Relaxed structures: Fm-3m Pt(111) on Fd-3m YNi2(111)

3 cells of Pt(111) on 1 of YNi2(111), with [11-2] along [10-1]; the film is strained by +4.2% and +4.2% in the plane and −4.8% along its normal. The learned potential PET-MAD placed the film on the substrate, for up to three pairs of terminations. DFT then relaxed up to 6 Å on each side of the interface, with the rest of the substrate held and the rest of the film rigid, and the same atoms of each slab alone.

The interface (12 Ni, 18 Pt and 6 Y atoms), relaxed in r2SCAN+rVV10:
36
Lattice="5.0211 0 0 -2.5106 4.3484 0 0 0 38.4" pbc="T T F"
Ni 1.246 0.717 7.676
Ni 3.77 0.719 7.674
Ni 2.508 2.905 7.675
Y -0.001 2.897 8.737
Ni 2.51 1.448 9.616
Y 2.51 4.346 10.062
Ni -1.246 2.18 11.596
Ni 1.243 2.181 11.597
Ni -0.001 4.334 11.596
Y -2.508 4.343 13.137
Ni 0.006 2.897 13.635
Y 2.513 1.443 14.126
Ni 0.007 1.451 15.68
Ni -1.245 3.619 15.679
Ni 1.262 3.615 15.678
Y 2.534 1.446 17.193
Ni -2.497 4.341 17.682
Y 0.029 2.897 18.456
Pt 1.198 0.857 19.839
Pt 3.711 0.581 19.867
Pt 2.699 2.893 19.862
Pt 0.013 2.904 22.002
Pt 0.022 0.004 22.197
Pt 2.516 1.453 22.163
Pt -0.822 1.471 24.308
Pt 1.667 2.889 24.309
Pt -0.806 4.333 24.31
Pt 3.363 0.004 26.437
Pt 0.852 1.453 26.437
Pt -1.658 2.903 26.437
Pt 0.017 0.006 28.576
Pt 2.527 1.456 28.576
Pt 0.016 2.905 28.576
Pt 1.691 0.009 30.748
Pt -0.82 1.458 30.748
Pt 1.691 2.908 30.748

The slab of Fd-3m YNi2(111) alone (12 Ni and 6 Y atoms), relaxed in r2SCAN+rVV10:
18
Lattice="5.0211 0 0 -2.5106 4.3484 0 0 0 24" pbc="T T F"
Ni 1.246 0.717 6.653
Ni 3.77 0.719 6.651
Ni 2.508 2.905 6.651
Y -0.001 2.897 7.714
Ni 2.51 1.448 8.592
Y 2.51 4.346 9.039
Ni -1.246 2.18 10.572
Ni 1.243 2.181 10.573
Ni -0.001 4.334 10.573
Y 5.019 0 12.129
Ni -0.002 2.899 12.605
Y 2.508 1.45 13.087
Ni 0.001 1.478 14.685
Ni -1.23 3.61 14.686
Ni 1.231 3.609 14.686
Y 2.52 1.447 16.122
Ni -2.502 4.346 16.643
Y 0.006 2.898 17.441

The strained slab of Fm-3m Pt(111) alone (18 Pt atoms), relaxed in r2SCAN+rVV10:
18
Lattice="5.0211 0 0 -2.5106 4.3484 0 0 0 24" pbc="T T F"
Pt 0.808 1.414 6.647
Pt 3.32 2.864 6.647
Pt 0.809 4.315 6.647
Pt 2.488 1.425 8.82
Pt -0.023 2.875 8.819
Pt 2.488 4.324 8.82
Pt 4.166 1.434 10.945
Pt 1.655 2.884 10.945
Pt -0.855 4.333 10.945
Pt 0.818 1.433 13.074
Pt 3.329 2.882 13.074
Pt 0.818 4.332 13.074
Pt 2.493 1.435 15.213
Pt -0.018 2.885 15.213
Pt 2.493 4.334 15.213
Pt 4.167 1.438 17.385
Pt 1.657 2.887 17.385
Pt -0.854 4.337 17.385

The interface (12 Ni, 18 Pt and 6 Y atoms), relaxed in r2SCAN+rVV10:
36
Lattice="5.0211 0 0 -2.5106 4.3484 0 0 0 38.4" pbc="T T F"
Y 0.013 2.9 7.03
Ni 1.253 0.721 8.546
Ni 3.764 0.725 8.546
Ni 2.513 2.896 8.547
Y 0.002 2.898 10.074
Ni 2.511 1.449 10.569
Y 2.51 4.346 11.08
Ni 2.511 0 12.605
Ni -1.255 2.174 12.605
Ni 1.255 2.174 12.605
Y -2.509 4.348 14.149
Ni 0.002 2.898 14.614
Y 2.511 1.45 15.271
Ni 0.001 1.472 16.62
Ni -1.226 3.608 16.622
Ni 1.235 3.607 16.623
Ni 0.005 0 18.439
Y 2.517 1.451 18.62
Pt 0.414 1.457 20.473
Pt -1.452 3.267 20.486
Pt 1.053 3.978 20.477
Pt 2.525 1.468 22.483
Pt 0.014 2.913 22.748
Pt 0.008 0.016 22.773
Pt 1.712 0.054 24.85
Pt 4.157 1.472 24.854
Pt 1.699 2.88 24.853
Pt 3.36 0.023 26.987
Pt 0.85 1.473 26.987
Pt -1.661 2.922 26.987
Pt 0.014 0.025 29.125
Pt 2.525 1.475 29.125
Pt 0.014 2.924 29.125
Pt 1.688 0.028 31.298
Pt -0.822 1.478 31.298
Pt 1.688 2.927 31.298

The slab of Fd-3m YNi2(111) alone (12 Ni and 6 Y atoms), relaxed in r2SCAN+rVV10:
18
Lattice="5.0211 0 0 -2.5106 4.3484 0 0 0 25.6" pbc="T T F"
Y 0.013 2.9 7.075
Ni 1.253 0.721 8.59
Ni 3.764 0.725 8.591
Ni 2.513 2.896 8.591
Y 0.002 2.898 10.118
Ni 2.511 1.449 10.614
Y 2.51 4.346 11.124
Ni 2.511 0 12.649
Ni -1.255 2.174 12.649
Ni 1.255 2.174 12.649
Y -2.509 4.348 14.191
Ni 0.003 2.898 14.677
Y 2.51 1.45 15.243
Ni -0.002 1.467 16.694
Ni -1.243 3.619 16.691
Ni 1.241 3.62 16.694
Y 2.517 1.45 18.439
Ni 0.002 0.003 18.518

The interface (12 Ni, 18 Pt and 6 Y atoms), relaxed in r2SCAN+rVV10:
36
Lattice="5.0211 0 0 -2.5106 4.3484 0 0 0 38.4" pbc="T T F"
Ni 0.004 0.003 7.399
Y 0.005 2.894 7.483
Ni 1.272 0.734 9.227
Ni 3.747 0.733 9.226
Ni 2.511 2.877 9.226
Y 0 2.897 10.68
Ni 2.51 1.449 11.258
Y 2.51 4.345 11.723
Ni 2.511 0 13.272
Ni -1.255 2.174 13.272
Ni 1.255 2.174 13.272
Y 5.014 0.006 14.826
Ni -0.003 2.902 15.311
Y 2.5 1.457 15.783
Ni -0.009 1.47 17.325
Ni -1.234 3.609 17.296
Ni 1.234 3.627 17.325
Y 2.467 1.471 18.881
Pt -1.326 3.631 19.909
Pt -0.005 1.482 20.221
Pt 1.183 3.692 20.194
Pt 2.388 1.488 22.299
Pt -0.146 2.962 22.429
Pt 4.934 0.015 22.465
Pt 1.571 0.047 24.578
Pt 4.046 1.492 24.57
Pt 1.551 2.913 24.573
Pt 3.227 0.039 26.7
Pt 0.717 1.488 26.7
Pt 3.227 2.938 26.7
Pt 4.902 0.041 28.839
Pt 2.391 1.49 28.839
Pt -0.119 2.94 28.839
Pt 1.555 0.043 31.011
Pt 4.066 1.493 31.011
Pt 1.555 2.942 31.011

The slab of Fd-3m YNi2(111) alone (12 Ni and 6 Y atoms), relaxed in r2SCAN+rVV10:
18
Lattice="5.0211 0 0 -2.5106 4.3484 0 0 0 25.6" pbc="T T F"
Ni 0.004 0.003 7.079
Y 0.005 2.894 7.163
Ni 1.272 0.734 8.907
Ni 3.747 0.733 8.905
Ni 2.511 2.877 8.906
Y 0 2.897 10.36
Ni 2.51 1.449 10.938
Y 2.51 4.345 11.402
Ni 2.511 0 12.952
Ni -1.255 2.174 12.952
Ni 1.255 2.174 12.952
Y 0.004 0.002 14.476
Ni 0.003 2.902 15.005
Y 2.513 1.454 15.491
Ni -0.001 1.454 17.013
Ni -1.264 3.638 17.004
Ni 1.261 3.637 17.011
Y 2.515 1.444 18.523
